Relaxed crystal structures

FeScO3 (Pnma), relaxed in r2SCAN+U:
{"group": "Pnma", "cell": {"a": 11.626, "b": 3.324, "c": 5.778}, "sites": [["Fe", "4c", 0.2461, 0.25, 0.0859], ["Sc", "4c", 0.0191, 0.25, 0.7457], ["O", "4c", 0.0787, 0.25, 0.1024], ["O", "4c", 0.2299, 0.25, 0.757], ["O", "4c", 0.4152, 0.25, 0.0602]]}

FeGaO3 (R3m), relaxed in r2SCAN+U:
{"group": "R3m", "cell": {"a": 3.172, "c": 18.089}, "sites": [["Fe", "3a", 0, 0, 0], ["Ga", "3a", 0, 0, 0.4998], ["O", "3a", 0, 0, 0.115], ["O", "3a", 0, 0, 0.887], ["O", "3a", 0, 0, 0.3349]]}

FeRhO3 (P63/mmc), relaxed in PBE+U:
{"group": "P6_3/mmc", "cell": {"a": 3.253, "c": 11.991}, "sites": [["Rh", "2a", 0, 0, 0], ["Fe", "2c", "1/3", "2/3", 0.25], ["O", "2d", "1/3", "2/3", 0.75], ["O", "4f", "1/3", "2/3", 0.0763]]}
